Relaxed structures from a DFT study of P on Cu's site at the intrinsic stacking fault on (111) in Cu (Fm-3m)

They can include metastable forms and reference structures, such as a clean host or a free molecule. Learned potentials proposed many of the starting structures, and made any amorphous part.

A guest at one site (Cu131P), relaxed in r2SCAN:
132
Lattice="7.5852 -4.3793 0 0 8.7586 0 0 0 22.7193" pbc="T T T"
Cu 5.057 -2.919 2.057
Cu 1.264 -0.73 2.055
Cu 3.794 -0.73 2.058
Cu 6.321 -0.731 2.057
Cu 0 1.46 2.055
Cu 2.529 1.46 2.055
Cu 5.056 1.46 2.057
Cu 3.793 3.649 2.057
Cu 6.32 3.649 2.058
Cu 1.264 3.651 2.058
Cu 0.001 5.839 2.057
Cu 2.528 5.839 2.057
Cu 6.322 -3.65 4.121
Cu 2.528 -1.459 4.121
Cu 5.059 -1.461 4.122
Cu 1.264 0.73 4.117
Cu 3.792 0.729 4.121
Cu 6.321 0.73 4.115
Cu 0.001 2.919 4.121
Cu 2.528 2.919 4.121
Cu 5.054 2.918 4.122
Cu 1.264 5.112 4.122
Cu 3.793 5.109 4.115
Cu 0 7.3 4.121
Cu 6.325 -2.192 6.189
Cu 0 0 6.189
Cu 2.528 0 6.189
Cu 5.061 -0.001 6.178
Cu 7.584 0.004 6.178
Cu 1.264 2.19 6.189
Cu 3.789 2.187 6.189
Cu 6.318 2.187 6.178
Cu 2.53 4.383 6.178
Cu 5.053 4.378 6.178
Cu 1.264 6.574 6.189
Cu 3.796 6.566 6.178
Cu 3.812 -0.741 8.234
Cu 6.329 -0.73 8.245
Cu 5.052 1.453 8.245
Cu 7.582 1.467 8.245
Cu 3.784 3.649 8.245
Cu 6.301 3.638 8.234
Cu 1.264 3.672 8.234
Cu 2.532 5.846 8.245
Cu 5.061 5.832 8.245
Cu 1.264 -0.727 8.258
Cu 0.002 1.459 8.258
Cu 2.526 1.459 8.258
Cu 2.533 -1.457 10.319
Cu 5.063 -1.463 10.318
P 1.264 0.73 10.332
Cu 3.793 0.724 10.319
Cu 6.321 0.73 10.318
Cu 0.005 2.923 10.319
Cu 2.523 2.923 10.319
Cu 5.051 2.916 10.318
Cu 7.58 2.922 10.319
Cu 1.264 5.116 10.318
Cu 3.793 5.109 10.318
Cu 6.321 5.103 10.319
Cu 1.264 -0.729 12.388
Cu 3.81 -0.74 12.409
Cu 6.325 -0.73 12.397
Cu 0.001 1.459 12.388
Cu 2.528 1.459 12.388
Cu 5.054 1.456 12.397
Cu 7.583 1.464 12.397
Cu 3.788 3.649 12.397
Cu 6.304 3.64 12.409
Cu 1.264 3.669 12.409
Cu 2.53 5.843 12.397
Cu 5.059 5.836 12.397
Cu 6.323 -3.65 14.459
Cu 2.528 -1.458 14.459
Cu 5.06 -1.462 14.47
Cu 1.264 0.73 14.46
Cu 3.79 0.729 14.459
Cu 6.321 0.73 14.465
Cu 0.002 2.918 14.459
Cu 2.527 2.918 14.459
Cu 5.054 2.918 14.47
Cu 1.264 5.113 14.47
Cu 3.793 5.109 14.465
Cu 0.001 7.301 14.459
Cu 3.79 -2.189 16.525
Cu 6.322 -2.19 16.525
Cu 0 0 16.527
Cu 2.528 0 16.527
Cu 5.055 0.002 16.525
Cu 1.264 2.189 16.527
Cu 3.791 2.189 16.525
Cu 6.323 2.19 16.525
Cu -0.001 4.377 16.525
Cu 2.529 4.377 16.525
Cu 5.058 4.381 16.525
Cu 1.264 6.57 16.525
Cu 5.057 -2.919 18.586
Cu 1.264 -0.73 18.59
Cu 3.792 -0.73 18.588
Cu 6.32 -0.73 18.586
Cu 0 1.46 18.59
Cu 2.529 1.46 18.59
Cu 5.057 1.461 18.586
Cu 1.264 3.649 18.588
Cu 3.793 3.649 18.586
Cu 6.321 3.649 18.588
Cu 0.001 5.839 18.586
Cu 2.528 5.839 18.586
Cu 6.321 0.73 20.649
Cu 3.793 5.109 20.649
Cu 6.32 -3.649 20.651
Cu 2.529 -1.461 20.651
Cu 5.056 -1.46 20.65
Cu 1.264 0.73 20.651
Cu 3.794 0.73 20.651
Cu -0.001 2.92 20.651
Cu 2.529 2.92 20.651
Cu 5.057 2.92 20.65
Cu 1.264 5.109 20.65
Cu 0 7.298 20.651
Cu 3.793 -2.19 22.714
Cu 6.32 -2.189 22.713
Cu -0.001 0 22.713
Cu 2.529 0 22.713
Cu 5.057 0 22.714
Cu 1.264 2.19 22.713
Cu 3.793 2.19 22.713
Cu 6.321 2.19 22.714
Cu 0 4.379 22.714
Cu 2.528 4.379 22.714
Cu 5.057 4.379 22.714
Cu 1.264 6.568 22.713

A guest at one site (Cu131P), relaxed in r2SCAN:
132
Lattice="7.5852 -4.3793 0 0 8.7586 0 0 0 22.7193" pbc="T T T"
Cu 2.528 1.46 2.048
Cu 5.057 -2.92 2.05
Cu 1.264 -0.73 2.055
Cu 3.793 -0.73 2.055
Cu 6.322 -0.731 2.057
Cu 0 1.46 2.055
Cu 5.057 1.46 2.055
Cu 1.264 3.649 2.055
Cu 3.792 3.649 2.055
Cu 6.32 3.649 2.057
Cu 0 5.839 2.05
Cu 2.528 5.84 2.057
Cu 2.528 -1.457 4.122
Cu 5.059 -1.463 4.115
Cu 1.264 0.73 4.119
Cu 3.792 0.73 4.119
Cu 6.325 0.729 4.115
Cu 0.003 2.918 4.122
Cu 2.528 2.919 4.119
Cu 5.054 2.918 4.122
Cu 7.583 2.916 4.115
Cu 1.262 5.113 4.115
Cu 3.794 5.113 4.115
Cu 6.317 5.109 4.115
Cu 3.795 -2.182 6.184
Cu 6.326 -2.196 6.184
Cu 2.528 0.003 6.186
Cu 5.075 -0.01 6.167
Cu 1.267 2.188 6.186
Cu 3.79 2.188 6.186
Cu 6.316 2.183 6.184
Cu 0.008 4.378 6.184
Cu 2.528 4.4 6.167
Cu 5.049 4.378 6.184
Cu 7.567 4.369 6.167
Cu 1.261 6.577 6.184
Cu 6.321 -0.73 8.25
Cu 6.321 3.649 8.25
Cu 2.528 5.839 8.25
Cu 5.057 -2.92 8.251
Cu 1.265 -0.728 8.251
Cu 3.792 -0.728 8.251
Cu 0.002 1.46 8.251
P 2.528 1.46 8.269
Cu 5.055 1.46 8.251
Cu 1.265 3.648 8.251
Cu 3.791 3.648 8.251
Cu 0 5.839 8.251
Cu 6.325 -3.645 10.322
Cu 5.051 -1.458 10.322
Cu 7.568 -1.45 10.338
Cu 1.265 0.73 10.323
Cu 3.792 0.73 10.323
Cu 6.317 0.734 10.322
Cu 2.528 2.918 10.323
Cu 5.074 2.929 10.338
Cu 1.263 5.104 10.322
Cu 3.794 5.104 10.322
Cu 0.006 7.3 10.322
Cu 2.528 7.279 10.338
Cu 5.057 -2.92 12.397
Cu 1.266 -0.728 12.394
Cu 3.791 -0.728 12.394
Cu 6.316 -0.727 12.404
Cu 0.002 1.46 12.394
Cu 2.528 1.46 12.398
Cu 5.055 1.46 12.394
Cu 1.265 3.647 12.394
Cu 3.792 3.647 12.394
Cu 6.325 3.652 12.404
Cu 0 5.839 12.397
Cu 2.528 5.834 12.404
Cu 6.322 -3.648 14.464
Cu 2.528 -1.46 14.461
Cu 5.054 -1.46 14.464
Cu 1.264 0.73 14.465
Cu 3.793 0.73 14.465
Cu 6.32 0.732 14.464
Cu 0 2.92 14.461
Cu 2.528 2.92 14.465
Cu 5.057 2.92 14.461
Cu 1.263 5.107 14.464
Cu 3.794 5.107 14.464
Cu 0.002 7.299 14.464
Cu 6.321 -2.189 16.523
Cu 0 0 16.526
Cu 2.528 -0.001 16.526
Cu 5.057 0 16.526
Cu 7.584 -0.001 16.523
Cu 1.264 2.19 16.526
Cu 3.793 2.19 16.526
Cu 6.321 2.191 16.523
Cu 2.528 4.38 16.526
Cu 5.058 4.379 16.523
Cu 1.265 6.568 16.523
Cu 3.792 6.568 16.523
Cu 5.057 -2.92 18.585
Cu 1.264 -0.731 18.587
Cu 3.793 -0.731 18.587
Cu 6.321 -0.73 18.587
Cu -0.001 1.46 18.587
Cu 2.528 1.46 18.587
Cu 5.057 1.46 18.587
Cu 1.264 3.65 18.587
Cu 3.793 3.65 18.587
Cu 6.321 3.65 18.587
Cu 0 5.839 18.585
Cu 2.528 5.839 18.587
Cu 6.321 -3.649 20.65
Cu 2.528 -1.461 20.648
Cu 5.057 -1.46 20.65
Cu 1.264 0.73 20.648
Cu 3.793 0.73 20.648
Cu 6.321 0.73 20.65
Cu -0.001 2.92 20.648
Cu 2.528 2.92 20.648
Cu 5.057 2.92 20.648
Cu 1.264 5.109 20.65
Cu 3.793 5.109 20.65
Cu 0 7.298 20.65
Cu 3.792 -2.19 22.712
Cu 6.321 -2.189 22.712
Cu 0 0 22.712
Cu 2.528 -0.001 22.709
Cu 5.057 0 22.712
Cu 1.263 2.19 22.709
Cu 3.794 2.19 22.709
Cu 6.321 2.19 22.712
Cu -0.001 4.379 22.712
Cu 2.528 4.379 22.712
Cu 5.057 4.379 22.712
Cu 1.265 6.569 22.712

A guest at one site (Cu131P), relaxed in r2SCAN:
132
Lattice="7.5852 -4.3793 0 0 8.7586 0 0 0 22.7193" pbc="T T T"
Cu 5.059 -2.921 2.058
Cu 1.264 -0.73 2.054
Cu 3.797 -0.73 2.051
Cu 6.319 -0.726 2.051
Cu 0 1.46 2.054
Cu 2.526 1.458 2.058
Cu 5.055 1.456 2.051
Cu 3.788 3.649 2.051
Cu 6.321 3.649 2.054
Cu 1.266 3.653 2.051
Cu 0 5.842 2.058
Cu 2.531 5.836 2.051
Cu 6.323 -3.65 4.12
Cu 2.547 -1.47 4.102
Cu 5.065 -1.461 4.119
Cu 1.262 0.729 4.12
Cu 3.788 0.724 4.119
Cu 6.318 0.737 4.119
Cu 0 2.941 4.102
Cu 2.521 2.918 4.119
Cu 5.038 2.909 4.102
Cu 1.267 5.117 4.119
Cu 3.798 5.103 4.119
Cu 0 7.301 4.12
Cu 3.792 -2.189 6.187
Cu 6.322 -2.191 6.187
P 0 0 6.191
Cu 2.527 0 6.187
Cu 5.057 0 6.188
Cu 1.264 2.188 6.187
Cu 3.793 2.19 6.187
Cu 6.322 2.191 6.187
Cu 0 4.379 6.187
Cu 2.528 4.379 6.188
Cu 5.058 4.38 6.187
Cu 1.263 6.57 6.187
Cu 5.038 -2.909 8.271
Cu 1.263 -0.729 8.254
Cu 3.788 -0.723 8.254
Cu 6.318 -0.737 8.254
Cu 0 1.458 8.254
Cu 2.547 1.471 8.271
Cu 5.065 1.461 8.254
Cu 1.267 3.642 8.254
Cu 3.798 3.656 8.254
Cu 6.323 3.65 8.254
Cu 0 5.817 8.271
Cu 2.52 5.84 8.254
Cu 6.321 -3.649 10.323
Cu 2.526 -1.458 10.32
Cu 5.054 -1.456 10.326
Cu 1.264 0.73 10.323
Cu 3.797 0.73 10.326
Cu 6.319 0.726 10.326
Cu 0 2.917 10.32
Cu 2.531 2.923 10.326
Cu 5.059 2.921 10.32
Cu 1.266 5.105 10.326
Cu 3.788 5.109 10.326
Cu 0 7.299 10.323
Cu 5.057 -2.92 12.394
Cu 1.264 -0.73 12.398
Cu 3.79 -0.729 12.397
Cu 6.322 -0.732 12.397
Cu 0 1.46 12.398
Cu 2.528 1.459 12.394
Cu 5.058 1.461 12.397
Cu 1.264 3.647 12.397
Cu 3.795 3.65 12.397
Cu 6.321 3.649 12.398
Cu 0 5.84 12.394
Cu 2.527 5.841 12.397
Cu 6.32 -3.649 14.464
Cu 2.528 -1.46 14.464
Cu 5.056 -1.461 14.461
Cu 1.265 0.73 14.464
Cu 3.792 0.731 14.461
Cu 6.322 0.73 14.461
Cu 0 2.92 14.464
Cu 2.529 2.919 14.461
Cu 5.057 2.92 14.464
Cu 1.263 5.109 14.461
Cu 3.793 5.11 14.461
Cu 0 7.298 14.464
Cu 3.792 -2.19 16.524
Cu 6.32 -2.189 16.524
Cu 0 0 16.524
Cu 2.529 0 16.524
Cu 5.057 0 16.522
Cu 1.265 2.19 16.524
Cu 3.793 2.19 16.524
Cu 6.321 2.189 16.524
Cu 0 4.379 16.524
Cu 2.528 4.379 16.522
Cu 5.056 4.379 16.524
Cu 1.264 6.568 16.524
Cu 5.056 -2.919 18.585
Cu 1.265 -0.73 18.584
Cu 3.793 -0.73 18.586
Cu 6.321 -0.73 18.586
Cu 0 1.46 18.584
Cu 2.529 1.46 18.585
Cu 5.057 1.459 18.586
Cu 1.265 3.649 18.586
Cu 3.792 3.65 18.586
Cu 6.32 3.649 18.584
Cu 0 5.838 18.585
Cu 2.528 5.839 18.586
Cu 6.32 -3.649 20.645
Cu 2.528 -1.46 20.648
Cu 5.056 -1.46 20.648
Cu 1.265 0.73 20.645
Cu 3.792 0.731 20.648
Cu 6.322 0.73 20.648
Cu 0 2.919 20.648
Cu 2.529 2.919 20.648
Cu 5.057 2.92 20.648
Cu 1.263 5.109 20.648
Cu 3.793 5.11 20.648
Cu 0 7.298 20.645
Cu 3.793 -2.19 22.713
Cu 6.321 -2.19 22.71
Cu 0 0 22.703
Cu 2.528 0 22.71
Cu 5.057 0 22.706
Cu 1.264 2.189 22.71
Cu 3.792 2.189 22.713
Cu 6.321 2.19 22.71
Cu 0 4.38 22.713
Cu 2.528 4.379 22.706
Cu 5.057 4.379 22.71
Cu 1.264 6.569 22.71

A guest at one site (Cu131P), relaxed in r2SCAN:
132
Lattice="7.5852 -4.3793 0 0 8.7586 0 0 0 22.7193" pbc="T T T"
Cu 5.057 -2.92 2.059
Cu 1.265 -0.729 2.059
Cu 3.792 -0.729 2.059
Cu 6.321 -0.73 2.059
Cu 0.002 1.46 2.059
P 2.528 1.46 2.059
Cu 5.055 1.46 2.059
Cu 1.265 3.648 2.059
Cu 3.792 3.648 2.059
Cu 6.321 3.649 2.059
Cu 0 5.839 2.059
Cu 2.528 5.839 2.059
Cu 6.326 -3.643 4.127
Cu 5.049 -1.459 4.127
Cu 7.567 -1.449 4.144
Cu 1.266 0.731 4.126
Cu 3.791 0.731 4.126
Cu 6.316 0.736 4.127
Cu 2.528 2.918 4.126
Cu 5.075 2.93 4.144
Cu 1.261 5.102 4.127
Cu 3.795 5.102 4.127
Cu 0.008 7.3 4.127
Cu 2.528 7.277 4.144
Cu 6.317 -2.19 6.195
Cu 0.003 0.001 6.188
Cu 2.528 0 6.192
Cu 5.054 0.001 6.188
Cu 7.583 0.003 6.195
Cu 1.264 2.19 6.192
Cu 3.793 2.19 6.192
Cu 6.325 2.19 6.195
Cu 2.528 4.376 6.188
Cu 5.059 4.383 6.195
Cu 1.262 6.565 6.195
Cu 3.794 6.565 6.195
Cu 5.057 -2.92 8.258
Cu 1.264 -0.73 8.254
Cu 3.793 -0.73 8.254
Cu 6.32 -0.729 8.252
Cu 0 1.46 8.254
Cu 2.528 1.46 8.261
Cu 5.057 1.46 8.254
Cu 1.264 3.649 8.254
Cu 3.793 3.649 8.254
Cu 6.322 3.65 8.252
Cu 0 5.839 8.258
Cu 2.528 5.838 8.252
Cu 6.321 -3.65 10.32
Cu 2.528 -1.46 10.32
Cu 5.057 -1.459 10.32
Cu 1.263 0.729 10.322
Cu 3.794 0.729 10.322
Cu 6.321 0.729 10.32
Cu 0 2.92 10.32
Cu 2.528 2.921 10.322
Cu 5.057 2.92 10.32
Cu 1.265 5.109 10.32
Cu 3.792 5.109 10.32
Cu -0.001 7.299 10.32
Cu 5.057 -2.92 12.392
Cu 7.584 -2.919 12.393
Cu 3.793 -0.731 12.393
Cu 6.32 -0.729 12.394
Cu 2.528 1.46 12.393
Cu 5.058 1.46 12.393
Cu 1.263 3.65 12.393
Cu 3.793 3.65 12.393
Cu 6.322 3.65 12.394
Cu 0 5.839 12.392
Cu 2.528 5.838 12.394
Cu 1.264 8.028 12.393
Cu 6.321 -3.649 14.46
Cu 2.528 -1.461 14.458
Cu 5.056 -1.46 14.46
Cu 1.264 0.73 14.458
Cu 3.793 0.73 14.458
Cu 6.321 0.73 14.46
Cu -0.001 2.92 14.458
Cu 2.528 2.92 14.458
Cu 5.058 2.92 14.458
Cu 1.264 5.109 14.46
Cu 3.793 5.109 14.46
Cu 0 7.299 14.46
Cu 6.321 -2.189 16.521
Cu 0 0 16.521
Cu 2.528 -0.001 16.518
Cu 5.057 0 16.521
Cu 7.584 -0.001 16.521
Cu 1.263 2.19 16.518
Cu 3.794 2.19 16.518
Cu 6.321 2.191 16.521
Cu 2.528 4.379 16.521
Cu 5.058 4.379 16.521
Cu 1.265 6.569 16.521
Cu 3.792 6.569 16.521
Cu 5.057 -2.92 18.578
Cu 1.264 -0.73 18.582
Cu 3.792 -0.73 18.582
Cu 6.322 -0.73 18.585
Cu 0 1.46 18.582
Cu 2.528 1.46 18.575
Cu 5.057 1.46 18.582
Cu 1.264 3.649 18.582
Cu 3.793 3.649 18.582
Cu 6.32 3.649 18.585
Cu 0 5.839 18.578
Cu 2.528 5.84 18.585
Cu 2.528 -1.457 20.649
Cu 5.059 -1.463 20.642
Cu 1.264 0.73 20.645
Cu 3.793 0.73 20.645
Cu 6.325 0.73 20.642
Cu 0.002 2.918 20.649
Cu 2.528 2.92 20.645
Cu 5.054 2.918 20.649
Cu 7.583 2.916 20.642
Cu 1.262 5.113 20.642
Cu 3.795 5.113 20.642
Cu 6.317 5.109 20.642
Cu 3.796 -2.182 22.711
Cu 6.326 -2.196 22.711
Cu 2.528 0.002 22.711
Cu 5.075 -0.011 22.694
Cu 1.266 2.189 22.711
Cu 3.791 2.189 22.711
Cu 6.316 2.183 22.711
Cu 0.008 4.378 22.711
Cu 2.528 4.401 22.694
Cu 5.049 4.378 22.711
Cu 7.567 4.369 22.694
Cu 1.261 6.576 22.711

A guest at one site (Cu131P), relaxed in r2SCAN:
132
Lattice="7.5852 -4.3793 0 0 8.7586 0 0 0 22.7193" pbc="T T T"
Cu 5.038 -2.909 2.08
Cu 1.262 -0.729 2.062
Cu 3.788 -0.724 2.063
Cu 6.318 -0.737 2.063
Cu 0 1.458 2.062
Cu 2.547 1.47 2.08
Cu 5.065 1.461 2.063
Cu 1.267 3.642 2.063
Cu 3.797 3.656 2.063
Cu 6.323 3.65 2.062
Cu 0 5.818 2.08
Cu 2.521 5.84 2.063
Cu 6.321 -3.649 4.128
Cu 2.526 -1.458 4.125
Cu 5.055 -1.456 4.132
Cu 1.264 0.73 4.128
Cu 3.797 0.73 4.132
Cu 6.319 0.726 4.132
Cu 0 2.917 4.125
Cu 2.531 2.923 4.132
Cu 5.059 2.921 4.125
Cu 1.266 5.106 4.132
Cu 3.789 5.109 4.132
Cu 0 7.299 4.128
Cu 3.792 -2.189 6.189
Cu 6.321 -2.19 6.191
Cu 0 0 6.198
Cu 2.528 0 6.191
Cu 5.057 0 6.195
Cu 1.264 2.19 6.191
Cu 3.794 2.19 6.189
Cu 6.321 2.19 6.191
Cu 0 4.378 6.189
Cu 2.528 4.379 6.195
Cu 5.057 4.379 6.191
Cu 1.264 6.569 6.191
Cu 5.057 -2.92 8.252
Cu 1.265 -0.73 8.255
Cu 3.792 -0.731 8.252
Cu 6.322 -0.73 8.252
Cu 0 1.461 8.255
Cu 2.528 1.46 8.252
Cu 5.056 1.46 8.252
Cu 1.263 3.65 8.252
Cu 3.793 3.649 8.252
Cu 6.32 3.649 8.255
Cu 0 5.839 8.252
Cu 2.529 5.84 8.252
Cu 6.32 -3.649 10.319
Cu 2.529 -1.46 10.32
Cu 5.057 -1.459 10.318
Cu 1.265 0.73 10.319
Cu 3.793 0.73 10.318
Cu 6.321 0.73 10.318
Cu 0 2.92 10.32
Cu 2.528 2.92 10.318
Cu 5.056 2.919 10.32
Cu 1.265 5.109 10.318
Cu 3.792 5.109 10.318
Cu 0 7.298 10.319
Cu 5.056 -2.919 12.39
Cu 1.265 -0.73 12.39
Cu 3.793 -0.73 12.392
Cu 6.321 -0.73 12.392
Cu 0 1.46 12.39
Cu 2.529 1.46 12.39
Cu 5.057 1.459 12.392
Cu 1.265 3.65 12.392
Cu 3.792 3.65 12.392
Cu 6.32 3.649 12.39
Cu 0 5.838 12.39
Cu 2.528 5.839 12.392
Cu 6.32 -3.649 14.455
Cu 2.528 -1.46 14.457
Cu 5.056 -1.46 14.457
Cu 1.265 0.73 14.455
Cu 3.792 0.731 14.457
Cu 6.322 0.73 14.457
Cu 0 2.919 14.457
Cu 2.529 2.919 14.457
Cu 5.057 2.92 14.457
Cu 1.263 5.109 14.457
Cu 3.793 5.11 14.457
Cu 0 7.298 14.455
Cu 3.794 -2.19 16.521
Cu 6.321 -2.19 16.518
Cu 0 0 16.512
Cu 2.528 0 16.518
Cu 5.057 0 16.514
Cu 1.264 2.19 16.518
Cu 3.792 2.189 16.521
Cu 6.321 2.19 16.518
Cu 0 4.38 16.521
Cu 2.528 4.379 16.514
Cu 5.057 4.379 16.518
Cu 1.264 6.569 16.518
Cu 5.059 -2.921 18.585
Cu 1.264 -0.73 18.581
Cu 3.797 -0.73 18.578
Cu 6.319 -0.726 18.578
Cu 0 1.46 18.581
Cu 2.526 1.458 18.585
Cu 5.055 1.456 18.578
Cu 3.789 3.649 18.578
Cu 6.321 3.649 18.581
Cu 1.266 3.653 18.578
Cu 0 5.842 18.585
Cu 2.531 5.836 18.578
Cu 6.323 -3.65 20.647
Cu 2.547 -1.47 20.63
Cu 5.065 -1.461 20.646
Cu 1.262 0.729 20.647
Cu 3.788 0.724 20.646
Cu 6.318 0.737 20.646
Cu 0 2.941 20.63
Cu 2.521 2.918 20.646
Cu 5.038 2.909 20.63
Cu 1.267 5.117 20.646
Cu 3.797 5.103 20.646
Cu 0 7.301 20.647
Cu 3.793 -2.19 22.714
Cu 6.322 -2.191 22.714
P 0 0 22.714
Cu 2.527 0 22.714
Cu 5.057 0 22.714
Cu 1.263 2.188 22.714
Cu 3.793 2.19 22.714
Cu 6.322 2.191 22.714
Cu 0 4.379 22.714
Cu 2.528 4.379 22.714
Cu 5.059 4.379 22.714
Cu 1.263 6.57 22.714
